Relaxed structures: amorphous Ti58Mo24Si12W6

A learned potential made each cell by melting and quenching, and DFT then relaxed it at 0 K.

A cell of the glass, with its volume free (24 Mo, 12 Si, 58 Ti and 6 W atoms), relaxed in r2SCAN:
100
Lattice="11.7445 0 0 0 11.7445 0 0 0 11.7445" pbc="T T T"
Mo 10.372 8.304 0.148
Ti 9.963 11.556 0.059
Ti 7.542 9.466 0.226
Si 2.66 0.101 0.326
Si 5.33 8.319 0.374
Ti 0.659 1.926 0.639
Mo 9.001 1.993 0.584
Mo 2.956 9.337 0.74
Mo 5.136 11.352 1.312
Ti 8.026 4.4 1.433
Ti 3.666 6.83 1.463
Mo 1.281 4.266 1.593
Ti 6.181 2.179 1.661
Ti 10.566 6.094 1.667
Mo 4.694 4.438 1.877
Ti 3.258 1.922 2.133
Ti 6.746 6.715 2.06
Ti 1.024 8.5 2.074
Si 10.624 10.155 2.149
Mo 8.647 8.532 2.199
Mo 0.952 11.662 2.304
Ti 7.921 11.415 2.367
W 10.554 3.605 2.494
Ti 5.482 9.206 2.843
Ti 10.291 0.941 2.97
Si 3.237 10.797 2.961
Ti 1.894 6.066 3.256
W 8.117 2.507 3.358
Mo 0.859 2.295 3.533
Mo 5.466 0.506 3.585
Ti 10.593 7.853 3.624
Ti 6.279 4.379 3.753
Mo 3.091 8.293 3.939
Ti 8.917 5.437 4.025
Ti 3.247 3.752 4.215
Ti 4.576 6.339 4.362
Ti 7.759 8.008 4.482
Ti 1.161 10.175 4.548
Ti 11.569 5.262 4.616
Ti 9.798 10.236 4.697
Ti 2.531 0.999 4.947
Ti 6.936 10.494 4.993
Ti 10.333 2.922 5.136
Si 0.815 7.607 5.177
Ti 4.21 10.701 5.346
Ti 8.347 1.003 5.358
Ti 5.552 2.189 5.485
Si 5.349 8.426 5.648
Si 7.838 3.673 5.681
W 11.387 0.268 5.762
Si 1.078 3.301 5.785
Ti 2.399 5.739 6.047
Mo 9.9 7.499 5.99
Ti 7.074 6.227 6.246
Mo 5.31 4.55 6.48
Mo 2.763 8.437 6.553
Si 2.091 10.854 6.997
W 6.548 0.185 7.098
Ti 9.641 5.071 7.102
Ti 11.587 9.423 7.061
Ti 3.121 3.432 7.187
Mo 3.9 0.989 7.348
Ti 7.486 8.831 7.253
Ti 9.141 10.911 7.386
Ti 1.073 1.442 7.575
Ti 9.999 1.938 7.601
Ti 0.405 6.817 7.673
Ti 4.661 6.825 7.69
Ti 7.045 2.818 7.99
Ti 4.686 9.928 7.957
Ti 0.307 4.021 8.115
Mo 9.278 7.466 8.545
Mo 11.446 11.27 8.858
Ti 7.269 5.494 9.023
Mo 2.324 5.556 9.1
Ti 4.751 4.202 9.227
Ti 2.268 9.046 9.168
Si 6.985 10.544 9.232
Mo 5.484 0.97 9.342
Mo 8.591 0.978 9.393
Mo 9.235 3.881 9.476
Mo 2.495 11.61 9.514
Si 11.566 8.51 9.612
Ti 2.52 2.394 9.706
Ti 6.462 8.028 9.691
Ti 10.803 5.994 9.916
W 9.323 9.751 9.885
Ti 11.258 1.812 9.993
Mo 3.905 7.241 10.318
Si 0.904 4.19 10.734
Ti 4.706 10.41 10.674
Ti 6.88 3.176 10.778
Ti 7.11 0.381 11.386
Ti 5.775 5.738 11.444
W 8.363 6.666 11.407
Ti 1.256 6.959 11.446
Mo 4.441 1.809 11.472
Ti 0.581 10.243 11.496
Ti 3.292 4.428 11.598
Ti 10.353 4.11 11.693

A cell of the glass, with its volume free (24 Mo, 12 Si, 58 Ti and 6 W atoms), relaxed in r2SCAN:
100
Lattice="11.7749 0 0 0 11.7749 0 0 0 11.7749" pbc="T T T"
Ti 9.243 8.566 0.032
Si 8.464 4.368 0.129
Ti 10.442 5.995 0.101
Ti 0.25 9.945 0.051
Ti 6.902 11.606 0.456
Ti 1.986 2.508 0.69
Mo 2.344 0.019 0.868
Mo 10.466 3.043 0.992
Mo 6.176 4.333 0.958
Ti 7.447 6.771 1.186
Ti 9.473 0.213 1.296
Si 3.61 4.478 1.319
Ti 0.999 5.167 1.42
Ti 2.887 7.166 1.605
Ti 4.893 1.886 1.706
W 7.756 2.386 1.685
Ti 0.248 7.732 1.791
Si 5.296 8.12 1.821
Ti 0.173 0.498 2.104
Ti 7.632 9.545 2.201
Ti 4.735 10.723 2.226
Mo 10.657 9.833 2.338
Si 0.487 3.014 2.692
Mo 9.503 7.348 2.668
Ti 8.431 4.847 2.867
Ti 1.79 9.799 2.907
Ti 5.062 5.761 3.057
Ti 2.591 1.163 3.176
Ti 7.246 0.34 3.33
Mo 2.606 4.078 3.547
Ti 9.902 2.204 3.553
Ti 11.307 5.134 3.9
Mo 6.907 7.518 3.851
Ti 1.86 6.877 4.026
Ti 6.157 2.982 4.069
Ti 4.145 8.593 4.125
Ti 9.831 11.319 4.102
Si 4.901 0.69 4.156
Ti 11.31 8.457 4.625
Mo 0.613 11.384 4.726
Ti 8.686 9.094 4.795
Mo 6.146 10.177 4.934
Ti 0.808 2.286 5.013
Mo 3.157 10.981 5.102
W 8.51 3.588 5.34
Ti 9.199 6.359 5.258
Ti 6.674 5.393 5.383
Si 4.337 4.26 5.46
Mo 7.994 1.01 6
Ti 1.865 4.978 5.962
Mo 4.362 6.719 5.973
Ti 3.329 1.962 6.081
Ti 10.44 1.383 6.202
Mo 11.653 6.556 6.417
Ti 1.62 9.015 6.364
Si 10.761 10.444 6.466
Ti 5.562 0.322 6.637
Ti 10.742 4.171 6.687
Ti 7.043 7.761 6.686
Ti 6.135 3.161 7.04
Ti 4.564 9.098 6.989
Mo 7.738 10.426 7.115
Si 1.33 3.022 7.362
Ti 9.776 8.253 7.365
Ti 0.921 0.362 7.509
Si 3.343 11.312 7.625
W 8.34 5.506 7.668
Mo 8.668 2.7 7.972
Ti 2.675 6.77 8.013
Mo 3.533 4.235 8.197
Ti 5.646 5.811 8.18
Mo 9.676 0.156 8.368
Si 0.45 7.818 8.483
Ti 4.522 1.66 8.81
W 11.196 2.337 8.832
Ti 0.539 5.131 8.802
Mo 7.017 0.795 8.993
Mo 2.406 9.317 9.064
Ti 11.435 10.114 9.149
Ti 7.554 8.839 9.199
Ti 5.199 10.567 9.325
Mo 6.794 3.861 9.631
Mo 10.162 7.146 9.644
Ti 4.667 7.927 9.614
Ti 2.055 2.356 9.66
W 9.745 4.355 9.769
Mo 2.151 11.572 9.988
Ti 7.618 6.346 10.288
Ti 9.039 10.846 10.516
Ti 8.823 1.86 10.773
Ti 4.33 3.54 10.809
Mo 2.52 5.131 10.767
Ti 1.377 7.294 10.849
Ti 11.515 0.814 10.988
Si 0.263 3.743 10.964
W 4.457 0.352 11.3
Si 6.305 2.071 11.276
Mo 6.236 9.052 11.487
Ti 4.956 6.287 11.683
Ti 3.406 9.41 11.727

A cell of the glass, with its volume free (24 Mo, 12 Si, 58 Ti and 6 W atoms), relaxed in r2SCAN:
100
Lattice="11.7659 0 0 0 11.7659 0 0 0 11.7659" pbc="T T T"
Ti 2.905 1.751 0.141
Ti 5.593 1.415 0.241
Ti 0.218 1.746 0.198
Mo 1.424 11.125 0.212
Ti 8.279 0.857 0.333
Mo 6.725 5.173 0.376
Ti 4.381 4.143 0.458
Ti 2.274 6.382 0.53
Ti 9.197 5.413 0.742
Si 10.642 9.623 0.66
Mo 6.132 10.32 0.753
W 11.609 4.439 0.989
Si 9.783 2.699 1.236
Si 3.834 11.492 1.282
Ti 11.473 7.231 1.47
Ti 8.405 8.118 1.542
Mo 10.769 0.174 1.632
Ti 5.174 7.164 1.741
Ti 7.25 3.038 1.817
Mo 1.967 3.469 1.793
Ti 2.901 9.244 2.037
Si 6.701 0.364 2.474
Ti 8.884 10.464 2.471
Ti 4.29 2.287 2.734
W 0.343 9.917 2.707
Si 5.593 4.729 2.785
Ti 1.723 0.648 2.88
Mo 7.805 5.996 2.945
Ti 3.181 5.522 2.968
Mo 6.436 9.181 3.024
Mo 11.53 2.4 3.24
Mo 8.878 1.36 3.28
Ti 9.73 4.163 3.341
Ti 0.385 5.309 3.528
Ti 1.439 7.75 3.74
Ti 10.279 7.81 3.726
Ti 4.69 11.077 3.784
Ti 3.935 8.057 4.272
Si 1.998 3.227 4.361
Ti 7.387 3.794 4.638
Ti 6.237 1.595 4.719
Ti 10.814 11.554 4.669
Ti 5.956 6.38 4.759
Ti 7.956 8.319 4.894
Ti 2.283 10.492 4.977
Ti 7.588 11.078 4.969
Ti 4.495 3.932 5.077
Mo 3.613 1.339 5.249
Si 0.099 9.275 5.254
Mo 2.294 5.631 5.382
Mo 9.478 2.058 5.53
Ti 9.156 5.711 5.528
Mo 0.917 1.41 5.881
Ti 11.527 3.93 5.923
W 11.598 6.832 5.911
Ti 5.282 8.95 6.023
Si 5.479 11.67 6.519
Mo 9.834 8.584 6.648
Si 6.37 4.715 6.786
Ti 2.178 8.329 6.751
Ti 2.498 3.2 7.092
Ti 4.098 5.986 7.073
Mo 7.678 1.162 7.231
Ti 7.489 6.883 7.344
Ti 0.403 10.869 7.252
Mo 7.069 9.845 7.443
Ti 5.339 2.486 7.476
Ti 3.176 0.261 7.587
Ti 9.297 10.99 7.714
Ti 10.745 1.521 7.798
Mo 1.284 5.825 7.83
Ti 8.567 3.664 7.863
Ti 10.292 5.832 8.17
Mo 4.3 9.855 8.281
W 0.253 3.599 8.505
Ti 11.583 8.361 8.618
Ti 5.379 7.607 8.851
W 8.49 8.474 9.084
Ti 6.313 0.403 9.255
Mo 1.802 10.126 9.254
Ti 1.445 1.227 9.432
Mo 3.385 4.864 9.387
Mo 5.93 4.889 9.37
Ti 2.576 7.446 9.442
Si 8.914 1.068 9.58
Mo 4.182 2.347 9.72
Ti 8.276 5.709 9.831
Si 6.168 9.751 10.006
Ti 11.085 11.007 10.114
Mo 7.227 2.919 10.425
Ti 10.158 3.444 10.353
Ti 3.887 11.503 10.409
W 0.136 6.057 10.506
Ti 1.588 3.837 10.757
Mo 10.071 7.768 10.867
Si 4.585 6.44 11.048
Ti 8.52 10.247 11.057
Ti 6.869 7.675 11.229
Ti 3.967 8.91 11.23
Ti 1.055 8.673 11.365

A cell of the glass, with its volume free (24 Mo, 12 Si, 58 Ti and 6 W atoms), relaxed in r2SCAN:
100
Lattice="11.7491 0 0 0 11.7491 0 0 0 11.7491" pbc="T T T"
Ti 5.406 6.138 0.021
Ti 0.848 9.867 0.341
Ti 7.487 1.708 0.384
Ti 4.779 1.549 0.537
Ti 10.142 8.074 0.591
Ti 9.871 11.575 0.637
Ti 3.24 4.681 0.874
Si 2.363 2.021 1.001
Ti 0.619 6.46 1.046
Ti 3.233 7.68 0.994
Ti 5.925 8.481 1.225
Si 5.838 3.931 1.512
Mo 3.328 10.303 1.516
Mo 0.793 0.202 1.817
Ti 0.655 3.704 1.807
W 10.131 5.132 1.799
Mo 8.384 9.224 1.848
Ti 5.9 10.986 1.961
Ti 7.509 6.266 2.118
Mo 10.369 1.736 2.226
W 8.297 3.39 2.437
Ti 10.831 10.15 2.637
Ti 8.327 0.162 2.938
Mo 5.063 6.193 2.888
Ti 3.484 0.685 2.994
Mo 6.106 1.679 3.031
Ti 1.282 8.493 2.97
Ti 3.856 3.292 3.219
Ti 2.632 5.998 3.355
Ti 9.626 7.647 3.512
Ti 3.934 8.966 3.517
Si 1.042 1.775 3.701
Ti 11.681 6.025 3.822
Ti 6.814 8.775 4.017
Ti 10.807 3.31 4.123
Mo 6.375 4.214 4.105
Ti 1.614 10.982 4.232
Si 9.159 9.963 4.455
Ti 5.036 11.152 4.699
Ti 10.6 0.396 4.813
Ti 8.252 2.232 4.804
Mo 1.692 4.034 4.808
Ti 8.916 5.128 4.77
Mo 11.472 9.208 5.141
Si 4.256 7.213 5.282
Ti 4.232 4.687 5.649
Mo 7.389 11.243 5.565
Ti 5.494 2.025 5.761
Ti 6.711 6.502 5.822
Ti 1.622 6.741 5.943
Mo 0.603 2.048 6.234
Si 10.587 6.999 6.156
Ti 2.541 9.243 6.214
Mo 8.47 8.368 6.293
Ti 11.446 4.675 6.415
Mo 3.198 0.043 6.477
Si 3.113 2.55 6.545
Ti 5.561 9.117 6.631
Si 0.634 11.143 6.651
Mo 9.651 2.977 6.768
W 7.109 3.981 6.803
Ti 9.678 10.55 7.157
Si 5.675 11.647 7.322
Ti 7.994 1.194 7.386
W 0.084 8.739 7.733
Ti 8.903 5.653 7.809
Ti 4.666 6.53 7.795
Ti 2.083 4.484 7.899
Mo 10.879 0.863 8.161
Si 7.033 7.673 8.219
Ti 4.851 3.81 8.254
W 2.52 7.854 8.384
Ti 1.665 1.301 8.46
Mo 0.064 6.164 8.534
Mo 7.324 10.146 8.637
Ti 3.966 10.308 8.637
Ti 4.125 1.35 8.93
Ti 9.538 8.104 8.883
Ti 11.267 3.276 8.996
Mo 1.289 10.489 9.177
W 6.636 5.513 9.448
Ti 8.256 3.295 9.498
Mo 6.393 1.028 9.669
Ti 8.998 0.72 9.943
Mo 5.291 8.289 10.01
Ti 10.502 10.242 10.135
Ti 3.051 5.995 10.174
Ti 2.568 3.116 10.442
Ti 0.539 7.837 10.395
Mo 5.409 3.469 10.739
Ti 9.983 5.695 10.689
Si 2.935 9.133 10.668
Mo 0.504 4.669 10.915
Ti 7.722 7.577 10.945
Ti 2.723 0.058 11.044
Ti 0.182 1.2 11.088
Mo 5.164 10.802 11.069
Ti 7.663 10.446 11.294
Si 10.03 3.079 11.683
Mo 7.824 4.587 11.729

A cell of the glass, with its volume free (24 Mo, 12 Si, 58 Ti and 6 W atoms), relaxed in r2SCAN:
100
Lattice="11.7341 0 0 0 11.7341 0 0 0 11.7341" pbc="T T T"
Ti 0.305 5.403 0.025
Ti 4.945 2.41 0.321
Ti 6.176 8.973 0.301
Ti 3.207 4.674 0.559
Ti 9.338 6.061 0.57
Mo 4.645 6.989 0.683
Ti 5.493 11.545 0.762
Ti 2.12 7.45 0.887
Si 8.538 8.615 1.125
Ti 10.134 3.299 1.213
Mo 7.822 1.416 1.282
Ti 6.077 4.474 1.523
Ti 1 10.074 1.564
Mo 0.096 0.967 1.785
Ti 1.243 3.183 1.778
Mo 3.886 9.813 1.77
Mo 3.293 1.089 1.936
Ti 10.06 10.813 1.947
Mo 11.713 7.815 2.161
W 7.296 6.712 2.557
Ti 7.226 10.357 2.711
Si 3.96 3.425 2.825
Mo 8.262 3.985 2.909
Ti 10.722 5.528 2.87
Mo 6.085 1.81 2.997
Ti 4.279 6.033 3.036
Mo 1.728 5.517 3.071
Si 5.461 8.357 3.064
Ti 9.572 8.324 3.395
Ti 2.459 8.378 3.427
Si 4.877 11.436 3.386
Ti 8.756 1.265 3.601
Mo 11.104 3.289 3.758
W 2.278 11.345 3.794
Mo 1.836 2.489 4.222
W 0.049 10.029 4.163
Mo 6.105 4.265 4.352
Ti 11.376 0.936 4.666
Ti 0.154 7.24 4.784
Ti 9.214 10.628 4.83
Ti 8.78 6.295 4.904
Mo 7.402 8.777 5.037
Ti 4.233 1.529 5.144
Ti 4.264 9.634 5.125
Ti 3.462 4.47 5.188
Ti 5.805 6.805 5.258
Mo 9.182 3.59 5.405
Ti 6.544 11.314 5.44
Si 6.918 2.13 5.469
Ti 2.791 6.954 5.702
Ti 0.494 4.786 5.784
Mo 1.655 9.314 6.11
Mo 10.205 8.492 6.199
Mo 1.976 0.213 6.311
Mo 8.982 0.986 6.416
Si 7.454 5.145 6.709
Ti 2.081 2.856 6.832
Ti 5.264 3.598 6.973
Si 5.831 8.912 7.092
Ti 11.223 11.087 7.106
Ti 11.069 2.484 7.258
Ti 9.989 5.586 7.353
Ti 7.96 7.582 7.466
Ti 0.704 7.185 7.636
W 4.125 10.837 7.591
W 6.365 0.821 7.747
Mo 2.859 5.366 7.719
Ti 8.354 10.318 7.653
Si 3.926 1.583 7.84
Ti 5.27 6.091 7.907
Ti 8.2 2.96 7.974
W 3.453 8.291 8.068
Ti 0.529 4.649 8.791
Ti 10.519 8.959 8.759
Ti 1.543 0.933 8.884
Mo 1.565 10.183 8.87
Ti 9.621 0.777 9.055
Ti 5.858 2.77 9.421
Ti 7.918 5.458 9.404
Ti 6.167 10.24 9.437
Ti 3.148 3.469 9.541
Ti 5.741 7.613 9.664
Si 10.525 6.515 9.817
Mo 10.021 3.943 9.996
Ti 4.19 0.37 10.111
Ti 2.964 6.403 10.057
Ti 1.036 8.18 10.244
Ti 8.369 8.142 10.271
Mo 7.132 0.852 10.412
Mo 5.235 4.949 10.439
Ti 3.714 9.23 10.64
Ti 0.093 2.418 10.681
Ti 11.229 10.867 10.716
Ti 7.877 3.428 11.29
Ti 8.42 10.673 11.301
Si 2.439 1.987 11.433
Ti 2.087 11.209 11.455
Si 9.836 1.101 11.632
Si 6.935 6.363 11.667
Mo 10.687 8.406 11.68

A cell of the glass, with its volume free (24 Mo, 12 Si, 58 Ti and 6 W atoms), relaxed in r2SCAN:
100
Lattice="11.77 0 0 0 11.77 0 0 0 11.77" pbc="T T T"
Ti 7.894 1.618 0.009
Mo 9.738 10.954 0.152
Ti 7.243 10.134 0.435
Ti 9.902 8.281 0.502
Ti 7.525 7.096 0.741
Ti 9.15 4.624 0.81
Si 4.615 10.167 0.766
Ti 0.549 7.076 0.9
Ti 3.957 2.758 1.094
Ti 0.315 9.914 1.063
Ti 2.441 4.979 1.162
Mo 4.956 6.314 1.166
Ti 6.404 4.066 1.358
Mo 1.469 1.848 1.592
Mo 2.568 11.338 1.607
Ti 2.999 8.285 1.781
Ti 5.734 0.569 1.922
Si 8.386 0.153 2.109
Ti 11.629 3.827 2.115
Ti 10.998 0.592 2.227
Mo 8.77 2.723 2.338
Mo 6.059 8.682 2.252
Ti 8.939 9.375 2.658
Ti 9.902 6.671 2.843
Mo 4.508 4.906 3.237
Mo 11.471 8.601 3.23
Mo 0.965 5.787 3.327
Ti 7.139 6.117 3.279
Si 4.981 2.527 3.382
Ti 4.197 10.114 3.682
Ti 2.312 3.307 3.764
Si 4.624 7.398 3.828
Mo 7.07 10.603 3.801
Ti 1.23 10.761 3.773
W 3.047 0.883 3.98
Ti 9.793 4.341 4.105
Mo 11.54 2.001 4.253
Ti 2.002 7.965 4.306
Ti 8.7 1.442 4.44
Ti 7.038 3.707 4.595
Ti 10.307 11.1 4.779
Ti 5.602 0.674 4.933
Ti 2.868 5.549 5.206
Ti 6.833 8.274 5.184
Mo 9.586 8.639 5.285
W 11.194 6.482 5.356
W 5.749 5.83 5.593
Mo 4.684 3.324 5.846
Ti 0.197 4.019 5.814
Mo 8.446 6.122 5.949
Ti 0.398 9.223 6.022
Si 5.47 10.213 5.95
Ti 0.909 0.58 6.197
Ti 4.054 7.962 6.32
Ti 7.808 11.15 6.398
Si 3.475 1.224 6.514
Si 7.189 1.991 6.497
Ti 3.037 10.486 6.548
Ti 9.202 3.802 6.761
Ti 2.251 3.426 7.055
Ti 9.834 1.243 7.178
Ti 1.541 6.768 7.25
Si 8.191 8.59 7.388
Ti 10.167 10.283 7.462
W 4.073 5.381 7.638
Ti 5.457 0.363 7.936
Ti 10.608 7.615 7.925
Ti 6.631 4.158 8.076
Mo 11.25 5.094 8.237
W 6.255 6.814 8.194
Ti 5.947 9.332 8.229
Mo 1.361 9.667 8.45
Si 8.68 5.796 8.456
Si 0.046 0.046 8.573
Ti 2.462 0.58 8.78
Ti 4.137 2.765 8.841
Mo 7.467 1.752 8.942
Ti 0.111 2.681 8.902
Mo 3.49 7.658 8.989
Si 3.87 10.242 9.143
Ti 8.105 10.899 9.294
Ti 2.085 5.056 9.5
Ti 9.212 3.524 9.715
W 0.718 7.269 9.935
Mo 9.909 0.732 9.955
Ti 8.238 8.1 9.954
Ti 11.09 9.518 10.115
Ti 4.69 5.122 10.425
Mo 5.882 11.394 10.422
Mo 7.198 5.468 10.532
Mo 9.95 6.354 10.572
Mo 5.807 2.577 10.785
Ti 2.088 2.682 10.854
Ti 5.357 8.146 10.888
Ti 2.315 9.593 11.02
Mo 0.773 0.164 11.067
Ti 11.749 4.625 11.123
Ti 3.695 0.513 11.192
Si 2.951 6.964 11.317
Ti 10.826 2.216 11.735
